Relaxed structures from a DFT study of the reaction O-SiH(NMe2)2* → O-SiH(NMeCH2)* + HNMe2 (hydrogen transfer between ligands; following O-H* + SiH(NMe2)3 → O-SiH(NMe2)2* + HNMe2; the grafted Si is bonded to one O of the surface) on amorphous SiO2 with 4.1 OH per nm²

They can include metastable forms and reference structures, such as a clean host or a free molecule. Learned potentials proposed many of the starting structures, and made any amorphous part.

A slab (C2H17NO60Si30), relaxed in r2SCAN+rVV10 with the first 34 atoms held:
110
Lattice="12.0481 0 0 -0.1842 12.0409 0 0 0 27.5" pbc="T T F"
H 6.495 8.504 6
H 1.397 2.37 6.221
H 5.891 4.253 6.189
H 11.44 11.547 6.236
O 0.269 11.59 6.618
O 0.771 2.226 6.933
O 8.161 3.645 7.092
H 10.634 4.226 7.212
Si 6.606 3.958 7.436
Si 6.571 8.685 7.449
Si 0.771 0.764 7.654
O 7.192 10.182 7.744
H 2.94 4.14 7.884
Si 9.444 3.98 8.027
O 5.941 2.668 8.148
O 7.549 7.546 8.092
O 5.076 8.57 8.086
O 2.237 0.405 8.21
O 6.488 5.182 8.481
O 9.145 0.083 8.704
O 11.695 0.874 8.784
O 9.067 5.368 8.81
O 3.884 10.753 8.875
O 9.703 2.679 8.951
Si 7.654 6.183 8.968
Si 7.948 10.878 9
Si 3.326 0.06 9.346
Si 10.2 1.178 9.301
Si 4.285 9.267 9.312
O 8.806 9.659 9.647
O 2.968 8.441 9.835
O 6.863 11.426 10.101
O 5.329 9.28 10.562
O 2.308 11.819 10.685
Si 3.021 4.292 9.327
O 3.012 5.888 9.456
O 4.468 1.166 9.661
Si 5.367 2.514 9.669
O 4.391 3.75 9.988
O 1.817 3.572 10.144
O 7.319 6.416 10.535
Si 2.85 7.018 10.568
O 6.527 2.612 10.811
O 10.352 1.099 10.901
Si 9.19 9.47 11.218
O 1.402 6.783 11.262
O 11.729 3.287 11.527
O 10.671 10 11.522
O 4.133 7.025 11.573
Si 1.297 3.307 11.656
O 8.998 7.956 11.71
Si 7.104 11.492 11.706
O 9.035 3.188 11.76
Si 10.448 2.381 11.893
Si 4.962 8.396 11.91
O 7.971 0.86 12.043
Si 7.609 2.433 12.01
Si 7.656 7.074 11.967
Si 2.005 0.272 12.142
O 8.17 10.357 12.106
O 1.932 1.909 12.228
O 0.33 11.774 12.384
O 6.407 7.99 12.49
O 1.701 4.57 12.624
Si 1.171 6.119 12.729
O 5.859 11.332 12.726
Si 11.417 10.571 12.834
O 3.971 9.253 12.85
O 7.943 6.039 13.165
O 11.716 6.127 13.332
O 2.754 11.611 13.272
O 10.723 1.852 13.386
O 0.204 9.313 13.403
O 7.135 2.762 13.52
O 1.965 7.172 13.694
O 10.371 11.251 13.903
Si 3.364 10.263 13.959
Si 1.161 8.428 14.38
Si 5.948 11.282 14.379
Si 10.303 0.731 14.462
H 8.011 10.41 14.518
Si 8.264 6.44 14.726
O 9.722 7.175 14.736
O 8.768 0.987 14.848
Si 11.2 6.537 14.849
Si 7.38 1.873 14.886
O 2.278 9.479 14.884
O 7.122 10.262 14.861
O 4.563 10.687 14.937
O 6.24 0.732 14.953
H 2.311 4.057 14.976
H 7.034 8.301 15.141
O 7.126 7.365 15.374
O 0.165 7.697 15.431
O 8.399 5.085 15.616
O 11.252 0.954 15.754
O 11.098 5.243 15.796
H 11.784 4.465 15.875
H 9.334 4.926 15.866
C 2.084 3.998 16.04
H 7.565 3.718 16.072
H 1.702 0.796 16.234
O 7.267 2.79 16.183
N 0.776 3.362 16.222
Si 0.513 1.648 16.384
H 2.892 3.45 16.535
H 2.06 5.011 16.453
C 0.45 2.923 17.663
H 11.573 3.356 18.032
H 1.281 3.031 18.356

A slab (C2H17NO60Si30), relaxed in r2SCAN+rVV10 with the first 34 atoms held:
110
Lattice="12.0481 0 0 -0.1842 12.0409 0 0 0 27.5" pbc="T T F"
H 6.495 8.504 6
H 1.397 2.37 6.221
H 5.891 4.253 6.189
H 11.44 11.547 6.236
O 0.269 11.59 6.618
O 0.771 2.226 6.933
O 8.161 3.645 7.092
H 10.634 4.226 7.212
Si 6.606 3.958 7.436
Si 6.571 8.685 7.449
Si 0.771 0.764 7.654
O 7.192 10.182 7.744
H 2.94 4.14 7.884
Si 9.444 3.98 8.027
O 5.941 2.668 8.148
O 7.549 7.546 8.092
O 5.076 8.57 8.086
O 2.237 0.405 8.21
O 6.488 5.182 8.481
O 9.145 0.083 8.704
O 11.695 0.874 8.784
O 9.067 5.368 8.81
O 3.884 10.753 8.875
O 9.703 2.679 8.951
Si 7.654 6.183 8.968
Si 7.948 10.878 9
Si 3.326 0.06 9.346
Si 10.2 1.178 9.301
Si 4.285 9.267 9.312
O 8.806 9.659 9.647
O 2.968 8.441 9.835
O 6.863 11.426 10.101
O 5.329 9.28 10.562
O 2.308 11.819 10.685
Si 3.022 4.295 9.324
O 3.021 5.891 9.452
O 4.47 1.164 9.66
Si 5.366 2.513 9.669
O 4.387 3.746 9.99
O 1.809 3.582 10.133
O 7.319 6.418 10.535
Si 2.852 7.017 10.566
O 6.53 2.616 10.806
O 10.352 1.099 10.903
Si 9.189 9.472 11.219
O 1.404 6.775 11.258
O 11.73 3.286 11.531
O 10.669 10.004 11.525
Si 1.298 3.308 11.645
O 4.133 7.026 11.573
O 8.997 7.958 11.711
Si 7.102 11.493 11.706
O 9.037 3.185 11.77
Si 10.45 2.378 11.901
Si 4.961 8.398 11.91
O 7.967 0.862 12.043
Si 7.607 2.435 12.009
Si 7.655 7.076 11.967
Si 2.006 0.273 12.141
O 8.169 10.36 12.106
O 1.936 1.91 12.207
O 0.333 11.772 12.388
O 6.406 7.993 12.491
O 1.709 4.565 12.62
Si 1.179 6.114 12.728
O 5.855 11.332 12.724
O 3.968 9.255 12.848
Si 11.414 10.574 12.839
O 7.942 6.041 13.165
O 11.724 6.111 13.335
O 2.756 11.616 13.273
O 10.732 1.852 13.396
O 0.191 9.31 13.414
O 7.12 2.767 13.514
O 1.967 7.175 13.687
O 10.368 11.256 13.907
Si 3.362 10.264 13.958
Si 1.158 8.425 14.38
Si 5.943 11.284 14.377
Si 10.29 0.734 14.47
H 8.007 10.413 14.499
H 1.519 3.029 14.578
Si 8.267 6.44 14.725
O 9.732 7.162 14.733
O 8.751 0.994 14.833
O 6.225 0.736 14.948
Si 7.364 1.879 14.879
Si 11.208 6.521 14.851
O 2.273 9.481 14.881
O 7.123 10.271 14.859
O 4.562 10.682 14.937
H 7.042 8.308 15.135
O 7.138 7.375 15.375
O 0.174 7.681 15.434
C 1.641 2.683 15.597
O 8.389 5.084 15.616
O 11.198 0.939 15.796
O 11.088 5.23 15.799
H 2.676 2.714 15.933
H 9.321 4.921 15.873
H 11.745 4.456 15.993
H 7.551 3.72 16.07
O 7.252 2.792 16.178
Si 0.467 1.6 16.449
N 0.639 3.327 16.571
H 1.702 4.949 17.382
H 0.885 0.83 17.626
C 1.234 4.02 17.717
H 1.995 3.416 18.222
H 0.449 4.266 18.433

A slab (C2H17NO60Si30), relaxed in r2SCAN+rVV10 with the first 34 atoms held:
110
Lattice="12.0481 0 0 -0.1842 12.0409 0 0 0 27.5" pbc="T T F"
H 6.495 8.504 6
H 1.397 2.37 6.221
H 5.891 4.253 6.189
H 11.44 11.547 6.236
O 0.269 11.59 6.618
O 0.771 2.226 6.933
O 8.161 3.645 7.092
H 10.634 4.226 7.212
Si 6.606 3.958 7.436
Si 6.571 8.685 7.449
Si 0.771 0.764 7.654
O 7.192 10.182 7.744
H 2.94 4.14 7.884
Si 9.444 3.98 8.027
O 5.941 2.668 8.148
O 7.549 7.546 8.092
O 5.076 8.57 8.086
O 2.237 0.405 8.21
O 6.488 5.182 8.481
O 9.145 0.083 8.704
O 11.695 0.874 8.784
O 9.067 5.368 8.81
O 3.884 10.753 8.875
O 9.703 2.679 8.951
Si 7.654 6.183 8.968
Si 7.948 10.878 9
Si 3.326 0.06 9.346
Si 10.2 1.178 9.301
Si 4.285 9.267 9.312
O 8.806 9.659 9.647
O 2.968 8.441 9.835
O 6.863 11.426 10.101
O 5.329 9.28 10.562
O 2.308 11.819 10.685
Si 3.02 4.292 9.327
O 3.012 5.887 9.457
O 4.469 1.165 9.66
Si 5.367 2.514 9.669
O 4.39 3.749 9.989
O 1.816 3.571 10.143
O 7.32 6.417 10.535
Si 2.85 7.018 10.567
O 6.527 2.613 10.811
O 10.352 1.099 10.901
Si 9.19 9.47 11.218
O 1.402 6.783 11.262
O 11.729 3.287 11.53
O 10.672 9.999 11.52
O 4.133 7.026 11.573
Si 1.297 3.306 11.655
O 8.998 7.957 11.71
Si 7.104 11.492 11.706
O 9.035 3.188 11.762
Si 10.448 2.38 11.895
Si 4.962 8.397 11.91
O 7.971 0.86 12.042
Si 7.608 2.433 12.01
Si 7.656 7.075 11.968
Si 2.006 0.272 12.142
O 8.171 10.358 12.106
O 1.933 1.909 12.228
O 0.332 11.773 12.385
O 6.406 7.991 12.49
O 1.704 4.57 12.622
Si 1.173 6.119 12.729
O 5.859 11.333 12.726
O 3.97 9.255 12.849
Si 11.417 10.569 12.834
O 7.944 6.04 13.165
O 11.718 6.125 13.331
O 2.755 11.614 13.273
O 10.722 1.849 13.388
O 0.203 9.31 13.403
O 7.133 2.761 13.52
O 1.967 7.171 13.694
O 10.37 11.247 13.902
Si 3.364 10.264 13.959
Si 1.161 8.427 14.38
Si 5.948 11.282 14.379
Si 10.299 0.727 14.462
H 8.01 10.409 14.514
Si 8.266 6.44 14.726
O 9.726 7.172 14.738
O 8.763 0.981 14.844
Si 11.203 6.533 14.849
Si 7.379 1.871 14.885
H 2.331 3.985 14.948
O 2.277 9.48 14.882
O 7.122 10.262 14.86
O 4.564 10.685 14.937
O 6.237 0.732 14.953
H 7.037 8.302 15.142
O 7.13 7.367 15.376
O 0.168 7.694 15.432
O 8.399 5.083 15.615
O 11.243 0.947 15.759
O 11.104 5.237 15.795
H 11.788 4.46 15.866
H 9.332 4.922 15.866
C 2.097 3.967 16.012
H 7.566 3.716 16.072
H 1.691 0.776 16.236
O 7.272 2.787 16.183
N 0.782 3.347 16.209
Si 0.509 1.638 16.384
H 2.079 4.994 16.388
H 2.896 3.429 16.532
C 0.46 2.921 17.654
H 11.588 3.364 18.024
H 1.295 3.026 18.343

A slab (C2H17NO60Si30), relaxed in r2SCAN+rVV10 with the first 34 atoms held:
110
Lattice="12.0481 0 0 -0.1842 12.0409 0 0 0 27.5" pbc="T T F"
H 6.495 8.504 6
H 1.397 2.37 6.221
H 5.891 4.253 6.189
H 11.44 11.547 6.236
O 0.269 11.59 6.618
O 0.771 2.226 6.933
O 8.161 3.645 7.092
H 10.634 4.226 7.212
Si 6.606 3.958 7.436
Si 6.571 8.685 7.449
Si 0.771 0.764 7.654
O 7.192 10.182 7.744
H 2.94 4.14 7.884
Si 9.444 3.98 8.027
O 5.941 2.668 8.148
O 7.549 7.546 8.092
O 5.076 8.57 8.086
O 2.237 0.405 8.21
O 6.488 5.182 8.481
O 9.145 0.083 8.704
O 11.695 0.874 8.784
O 9.067 5.368 8.81
O 3.884 10.753 8.875
O 9.703 2.679 8.951
Si 7.654 6.183 8.968
Si 7.948 10.878 9
Si 3.326 0.06 9.346
Si 10.2 1.178 9.301
Si 4.285 9.267 9.312
O 8.806 9.659 9.647
O 2.968 8.441 9.835
O 6.863 11.426 10.101
O 5.329 9.28 10.562
O 2.308 11.819 10.685
Si 3.007 4.29 9.329
O 2.975 5.883 9.479
O 4.469 1.166 9.662
Si 5.363 2.518 9.668
O 4.38 3.75 9.987
O 1.8 3.555 10.131
O 7.322 6.418 10.536
Si 2.837 7.025 10.582
O 6.532 2.628 10.801
O 10.359 1.098 10.902
Si 9.199 9.472 11.215
O 1.395 6.812 11.302
O 10.687 9.991 11.502
O 11.735 3.28 11.57
O 4.13 7.028 11.575
Si 1.306 3.305 11.654
O 9 7.96 11.711
Si 7.11 11.493 11.704
O 9.048 3.18 11.784
Si 10.456 2.362 11.918
Si 4.961 8.398 11.91
O 7.969 0.865 12.027
Si 7.609 2.438 12.002
Si 7.658 7.078 11.968
Si 2.015 0.277 12.144
O 8.186 10.367 12.104
O 1.947 1.911 12.222
O 0.343 11.769 12.387
O 6.407 7.992 12.49
O 1.733 4.579 12.597
O 5.87 11.327 12.728
Si 1.195 6.119 12.764
O 3.97 9.26 12.846
Si 11.44 10.551 12.816
O 7.954 6.046 13.166
O 2.776 11.629 13.27
O 10.727 1.808 13.408
O 11.76 6.082 13.422
O 0.237 9.29 13.364
O 7.114 2.76 13.507
O 1.99 7.171 13.729
O 10.379 11.2 13.89
Si 3.376 10.276 13.957
Si 1.186 8.444 14.383
Si 5.956 11.279 14.38
Si 10.279 0.664 14.456
H 8.011 10.388 14.467
H 1.362 3.574 14.679
Si 8.286 6.447 14.723
O 9.746 7.178 14.735
O 8.732 0.945 14.793
Si 7.366 1.861 14.863
Si 11.231 6.574 14.911
O 2.285 9.509 14.884
O 7.138 10.268 14.86
O 4.578 10.674 14.94
O 6.216 0.734 14.951
H 7.055 8.308 15.149
H 1.913 2.072 15.434
O 7.154 7.373 15.378
O 0.182 7.757 15.451
C 1.643 3.118 15.627
O 8.421 5.083 15.604
O 11.166 0.849 15.806
H 9.332 4.972 15.943
H 2.527 3.633 16.01
H 7.586 3.708 16.045
O 11.111 5.356 15.954
O 7.299 2.777 16.165
H 11.8 4.68 16.267
N 0.536 3.248 16.568
Si 11.272 2.142 16.789
H 9.952 2.744 17.029
H 1.468 1.677 17.79
C 0.664 2.41 17.848
H 0.672 2.983 18.769
